Relaxed structures: ScInSe2

Films of ScInSe2 with (11-20) faces were cut to different thicknesses. Each has the bulk's composition, and bare surfaces. Indices refer to the conventional cell of the ordered crystal (R-3m). The in-plane lattice was held at the bulk's, and all atoms relaxed.

ScInSe2 (R-3m), relaxed in PBEsol (GPAW):
{"group": "R-3m", "cell": {"a": 3.851, "c": 22.567}, "sites": [["In", "3b", 0, 0, 0.5], ["Sc", "3a", 0, 0, 0], ["Se", "6c", 0, 0, 0.2654]]}

The (11-20) surface of ScInSe2 (R-3m), 3.9 Å film, relaxed in HSE06 (VASP):
8
Lattice="8.014 0.0055 0 -1.926 6.5183 0 0 0 14.9268" pbc="T T F"
Se 1.089 1.978 6.381
Se 4.999 4.546 6.381
In 4.007 0.003 6.483
Sc -0.963 3.259 7.314
Sc 0 0 7.613
In 3.044 3.262 8.444
Se 5.962 1.287 8.546
Se 0.126 5.237 8.546

The (11-20) surface of ScInSe2 (R-3m), 3.9 Å film, relaxed in PBEsol (GPAW):
8
Lattice="7.8441 -0.0009 0 -1.8903 6.3974 0 0 0 14.9268" pbc="T T F"
Se 1.118 1.871 6.389
Se 4.835 4.525 6.389
In 3.922 0 6.533
Sc -0.945 3.199 7.209
Sc 0 0 7.717
In 2.977 3.198 8.394
Se 5.781 1.327 8.538
Se 0.173 5.07 8.538

The (11-20) surface of ScInSe2 (R-3m), 3.9 Å film, relaxed in r2SCAN (VASP):
8
Lattice="7.98 -0.0068 0 -1.9279 6.5245 0 0 0 14.9268" pbc="T T F"
Se 1.099 1.976 6.384
Se 4.953 4.542 6.384
In 3.99 -0.003 6.498
Sc -0.964 3.262 7.303
Sc 0 0 7.623
In 3.026 3.259 8.429
Se 5.917 1.28 8.543
Se 0.135 5.238 8.543

The (11-20) surface of ScInSe2 (R-3m), 5.8 Å film, relaxed in HSE06 (VASP):
12
Lattice="8.014 0.0055 0 -1.926 6.5183 0 0 0 16.8535" pbc="T T F"
In 4.007 0.003 6.22
Se 0.978 1.659 6.414
Se 5.11 4.865 6.414
Sc -0.963 3.259 6.784
Sc 0 0 8.427
Se 5.787 1.595 8.427
In 3.044 3.262 8.427
Se 0.301 4.929 8.427
Sc -0.963 3.259 10.069
Se 0.978 1.659 10.44
Se 5.11 4.865 10.44
In 4.007 0.003 10.633

The (11-20) surface of ScInSe2 (R-3m), 5.8 Å film, relaxed in PBEsol (GPAW):
12
Lattice="7.8441 -0.0009 0 -1.8903 6.3974 0 0 0 16.8535" pbc="T T F"
In 3.922 0 6.309
Se 1.024 1.622 6.453
Se 4.93 4.774 6.453
Sc -0.945 3.199 6.788
Sc 0 0 8.427
Se 5.625 1.568 8.427
In 2.977 3.198 8.427
Se 0.329 4.828 8.427
Sc -0.945 3.199 10.066
Se 1.024 1.622 10.401
Se 4.93 4.774 10.401
In 3.922 0 10.544

The (11-20) surface of ScInSe2 (R-3m), 5.8 Å film, relaxed in r2SCAN (VASP):
12
Lattice="7.98 -0.0068 0 -1.9279 6.5245 0 0 0 16.8535" pbc="T T F"
In 3.99 -0.003 6.247
Se 0.993 1.662 6.421
Se 5.059 4.856 6.421
Sc -0.964 3.262 6.777
Sc 0 0 8.427
Se 5.743 1.584 8.427
In 3.026 3.259 8.427
Se 0.309 4.934 8.427
Sc -0.964 3.262 10.077
Se 0.993 1.662 10.433
Se 5.059 4.856 10.433
In 3.99 -0.003 10.607

The (11-20) surface of ScInSe2 (R-3m), 7.7 Å film, relaxed in HSE06 (VASP):
16
Lattice="8.014 0.0055 0 -1.926 6.5183 0 0 0 18.7803" pbc="T T F"
Se 0.986 1.675 6.319
Se 5.102 4.849 6.319
In 4.007 0.003 6.488
Sc -0.963 3.259 6.914
In 3.044 3.262 8.02
Sc 0 0 8.12
Se 5.869 1.638 8.494
Se 0.219 4.886 8.494
Se 1.182 1.627 10.286
Se 4.906 4.897 10.286
Sc -0.963 3.259 10.66
In 4.007 0.003 10.761
Sc 0 0 11.866
In 3.044 3.262 12.292
Se 6.065 1.59 12.462
Se 0.023 4.934 12.462

The (11-20) surface of ScInSe2 (R-3m), 7.7 Å film, relaxed in PBEsol (GPAW):
16
Lattice="7.8441 -0.0009 0 -1.8903 6.3974 0 0 0 18.7803" pbc="T T F"
Se 1.032 1.631 6.387
Se 4.921 4.766 6.387
In 3.922 0 6.578
Sc -0.945 3.199 6.913
In 2.977 3.198 8.071
Sc 0 0 8.184
Se 5.702 1.623 8.511
Se 0.252 4.774 8.511
Se 1.197 1.575 10.269
Se 4.757 4.821 10.269
Sc -0.945 3.199 10.596
In 3.922 0 10.709
Sc 0 0 11.867
In 2.977 3.198 12.202
Se 5.867 1.567 12.393
Se 0.087 4.829 12.393

The (11-20) surface of ScInSe2 (R-3m), 7.7 Å film, relaxed in r2SCAN (VASP):
16
Lattice="7.98 -0.0068 0 -1.9279 6.5245 0 0 0 18.7803" pbc="T T F"
Se 1.006 1.675 6.329
Se 5.046 4.842 6.329
In 3.99 -0.003 6.495
Sc -0.964 3.262 6.893
In 3.026 3.259 8.033
Sc 0 0 8.123
Se 5.828 1.631 8.48
Se 0.224 4.887 8.48
Se 1.188 1.625 10.3
Se 4.864 4.893 10.3
In 3.99 -0.003 10.747
Sc -0.964 3.262 10.657
Sc 0 0 11.887
In 3.026 3.259 12.285
Se 6.01 1.58 12.452
Se 0.042 4.938 12.452

The (11-20) surface of ScInSe2 (R-3m), 9.6 Å film, relaxed in HSE06 (VASP):
20
Lattice="8.014 0.0055 0 -1.926 6.5183 0 0 0 20.7071" pbc="T T F"
In 4.007 0.003 6.292
Se 1.022 1.672 6.361
Se 5.066 4.852 6.361
Sc -0.963 3.259 6.793
In 3.044 3.262 8.196
Sc 0 0 8.281
Se 5.848 1.673 8.415
Se 0.24 4.851 8.415
In 4.007 0.003 10.354
Se 1.061 1.5 10.354
Sc -0.963 3.259 10.354
Se 5.027 5.023 10.354
Se 5.848 1.673 12.292
Se 0.24 4.851 12.292
Sc 0 0 12.426
In 3.044 3.262 12.511
Sc -0.963 3.259 13.914
Se 1.022 1.672 14.346
Se 5.066 4.852 14.346
In 4.007 0.003 14.415

The (11-20) surface of ScInSe2 (R-3m), 9.6 Å film, relaxed in PBEsol (GPAW):
20
Lattice="7.8441 -0.0009 0 -1.8903 6.3974 0 0 0 20.7071" pbc="T T F"
In 3.922 0 6.422
Se 1.055 1.632 6.432
Se 4.899 4.765 6.432
Sc -0.945 3.199 6.826
In 2.977 3.198 8.24
Sc 0 0 8.328
Se 5.683 1.64 8.455
Se 0.271 4.756 8.455
In 3.922 0 10.354
Se 1.102 1.481 10.354
Sc -0.945 3.199 10.354
Se 4.852 4.916 10.354
Se 5.683 1.64 12.252
Se 0.271 4.756 12.252
Sc 0 0 12.379
In 2.977 3.198 12.467
Sc -0.945 3.199 13.881
In 3.922 0 14.285
Se 1.055 1.632 14.275
Se 4.899 4.765 14.275

The (11-20) surface of ScInSe2 (R-3m), 9.6 Å film, relaxed in r2SCAN (VASP):
20
Lattice="7.98 -0.0068 0 -1.9279 6.5245 0 0 0 20.7071" pbc="T T F"
In 3.99 -0.003 6.316
Se 1.036 1.677 6.367
Se 5.017 4.841 6.367
Sc -0.964 3.262 6.787
In 3.026 3.259 8.192
Sc 0 0 8.275
Se 5.804 1.66 8.411
Se 0.248 4.857 8.411
In 3.99 -0.003 10.354
Se 1.068 1.505 10.354
Sc -0.964 3.262 10.354
Se 4.984 5.013 10.354
Se 5.804 1.66 12.296
Se 0.248 4.857 12.296
Sc 0 0 12.432
In 3.026 3.259 12.515
Sc -0.964 3.262 13.92
Se 1.036 1.677 14.341
Se 5.017 4.841 14.341
In 3.99 -0.003 14.391
